Relaxed structures: Pbca ZnSb(100) on Fd-3m Ge(100)

1 cell of ZnSb(100) on 4 of Ge(100), with [010] along [011]; the film is strained by +4.0% and −1.2% in the plane and −0.7% along its normal. The learned potential PET-MAD placed the film on the substrate, for up to three pairs of terminations. DFT then relaxed up to 6 Å on each side of the interface, with the rest of the substrate held and the rest of the film rigid, and the same atoms of each slab alone.

The interface (64 Ge, 8 H, 32 Sb and 32 Zn atoms), relaxed in r2SCAN+rVV10:
136
Lattice="8.0016 0 0 0 8.0016 0 0 0 60.48" pbc="T T F"
H 1.194 2.016 6.579
H 2.812 2.007 6.584
H 5.195 2.016 6.579
H 6.813 2.007 6.584
H 1.194 6.016 6.579
H 2.812 6.008 6.584
H 5.195 6.016 6.579
H 6.813 6.008 6.584
Ge 0.005 2.009 7.523
Ge 4.006 2.009 7.523
Ge 0.005 6.01 7.523
Ge 4.006 6.01 7.523
Ge 0.003 0.008 8.901
Ge 4.004 0.008 8.901
Ge 0.003 4.009 8.901
Ge 4.004 4.009 8.901
Ge 2.004 0.005 10.31
Ge 6.004 0.005 10.31
Ge 2.004 4.005 10.31
Ge 6.004 4.005 10.31
Ge 2.001 2.005 11.731
Ge 6.002 2.005 11.731
Ge 2.001 6.005 11.731
Ge 6.002 6.005 11.731
Ge 0 2 13.147
Ge 4.001 2 13.147
Ge 0 6.001 13.147
Ge 4.001 6.001 13.147
Ge 0 0 14.562
Ge 4.001 0 14.562
Ge 0 4.001 14.562
Ge 4.001 4.001 14.562
Ge 2 0 15.976
Ge 6.001 0 15.976
Ge 2 4.001 15.976
Ge 6.001 4.001 15.976
Ge 2 2 17.391
Ge 6.001 2 17.391
Ge 2 6.001 17.391
Ge 6.001 6.001 17.391
Ge 0 2 18.805
Ge 4.001 2 18.805
Ge 0 6.001 18.805
Ge 4.001 6.001 18.805
Ge 0 0 20.22
Ge 4.001 0 20.22
Ge 0 4.001 20.22
Ge 4.001 4.001 20.22
Ge 2 0 21.634
Ge 6.001 0 21.634
Ge 2 4.001 21.634
Ge 6.001 4.001 21.634
Ge 2 2 23.049
Ge 6.001 2 23.049
Ge 2 6.001 23.049
Ge 6.001 6.001 23.049
Ge 7.983 2.001 24.405
Ge 0.018 6.002 24.405
Ge 4.016 1.989 24.545
Ge 3.984 5.99 24.545
Ge 0.034 3.999 25.768
Ge 7.964 8 25.768
Ge 4.007 3.986 26.028
Ge 3.988 7.987 26.028
Ge 1.848 0.071 27.295
Ge 6.148 4.072 27.292
Ge 1.895 3.889 27.364
Ge 6.1 7.89 27.362
Ge 6.718 1.986 28.455
Ge 1.277 5.987 28.458
Ge 1.272 1.946 28.879
Ge 6.722 5.946 28.876
Sb 5.331 2.534 30.592
Sb 2.66 6.535 30.596
Zn 1.052 0.518 31.208
Zn 2.656 2.48 31.151
Zn 6.938 4.519 31.206
Zn 5.334 6.481 31.151
Sb 6.579 0.625 32.175
Sb 1.409 4.626 32.175
Sb 2.647 0.759 33.462
Sb 5.341 4.76 33.461
Zn 6.852 2.635 34.162
Zn 1.135 6.635 34.164
Zn 5.138 0.599 34.554
Zn 2.851 4.596 34.552
Sb 1.335 2.48 35.237
Sb 6.649 6.482 35.237
Sb 5.34 2.466 36.554
Sb 2.652 6.459 36.55
Zn 1.112 0.571 37.202
Zn 6.864 4.575 37.208
Zn 2.865 2.582 37.644
Zn 5.115 6.579 37.643
Sb 6.643 0.687 38.295
Sb 1.333 4.696 38.294
Sb 2.641 0.685 39.626
Sb 5.329 4.706 39.629
Zn 6.863 2.591 40.274
Zn 1.112 6.577 40.275
Zn 5.115 0.577 40.719
Zn 2.861 4.576 40.715
Sb 1.335 2.465 41.365
Sb 6.654 6.465 41.373
Sb 5.34 2.466 42.702
Sb 2.652 6.459 42.699
Zn 1.112 0.571 43.35
Zn 6.864 4.575 43.357
Zn 2.865 2.582 43.792
Zn 5.115 6.579 43.791
Sb 6.643 0.687 44.443
Sb 1.333 4.696 44.443
Sb 2.641 0.685 45.774
Sb 5.329 4.706 45.778
Zn 6.863 2.591 46.423
Zn 1.112 6.577 46.423
Zn 5.115 0.577 46.867
Zn 2.861 4.576 46.864
Sb 1.335 2.465 47.513
Sb 6.654 6.465 47.522
Sb 2.652 6.459 48.847
Sb 5.34 2.466 48.851
Zn 1.128 0.549 49.515
Zn 6.864 4.552 49.52
Zn 2.864 2.548 49.911
Zn 5.125 6.555 49.917
Sb 6.669 0.732 50.614
Sb 1.323 4.73 50.611
Sb 2.548 0.716 52.027
Sb 5.45 4.723 52.028
Zn 7.297 2.77 52.294
Zn 0.705 6.762 52.298
Zn 2.993 3.924 52.6
Zn 5.005 7.931 52.61
Sb 1.333 2.457 53.933
Sb 6.664 6.459 53.935

The strained slab of Pbca ZnSb(100) alone (32 Sb and 32 Zn atoms), relaxed in r2SCAN+rVV10:
64
Lattice="8.0016 0 0 0 8.0016 0 0 0 38.4" pbc="T T F"
Sb 5.343 2.499 7.3
Sb 2.633 6.497 7.301
Zn 6.967 3.984 8.65
Zn 1.012 7.985 8.65
Zn 4.676 6.753 8.949
Zn 3.303 2.752 8.952
Sb 6.532 0.722 9.19
Sb 1.444 4.721 9.192
Sb 2.667 0.742 10.669
Sb 5.312 4.744 10.668
Zn 6.846 2.529 11.282
Zn 1.131 6.529 11.284
Zn 5.15 0.534 11.716
Zn 2.829 4.531 11.714
Sb 1.304 2.46 12.413
Sb 6.672 6.463 12.415
Sb 5.334 2.451 13.702
Sb 2.647 6.444 13.698
Zn 1.107 0.556 14.35
Zn 6.859 4.561 14.356
Zn 2.859 2.567 14.791
Zn 5.109 6.564 14.79
Sb 6.637 0.673 15.443
Sb 1.327 4.681 15.442
Sb 2.635 0.67 16.773
Sb 5.323 4.691 16.777
Zn 6.858 2.576 17.422
Zn 1.106 6.562 17.423
Zn 5.11 0.563 17.867
Zn 2.856 4.561 17.863
Sb 1.329 2.45 18.512
Sb 6.648 6.45 18.521
Sb 5.334 2.451 19.85
Sb 2.647 6.444 19.846
Zn 1.107 0.556 20.498
Zn 6.859 4.561 20.504
Zn 2.859 2.567 20.94
Zn 5.109 6.564 20.939
Sb 6.637 0.673 21.591
Sb 1.327 4.681 21.59
Sb 2.635 0.67 22.922
Sb 5.323 4.691 22.925
Zn 6.858 2.576 23.57
Zn 1.106 6.562 23.571
Zn 5.11 0.563 24.015
Zn 2.856 4.561 24.011
Sb 1.329 2.45 24.661
Sb 6.648 6.45 24.67
Sb 5.334 2.451 25.998
Sb 2.647 6.444 25.995
Zn 1.122 0.534 26.663
Zn 6.858 4.537 26.667
Zn 2.859 2.533 27.058
Zn 5.12 6.541 27.064
Sb 6.663 0.717 27.762
Sb 1.318 4.715 27.759
Sb 2.542 0.701 29.175
Sb 5.445 4.708 29.176
Zn 7.292 2.755 29.442
Zn 0.699 6.747 29.446
Zn 2.987 3.91 29.748
Zn 5 7.917 29.758
Sb 1.327 2.442 31.08
Sb 6.659 6.444 31.083
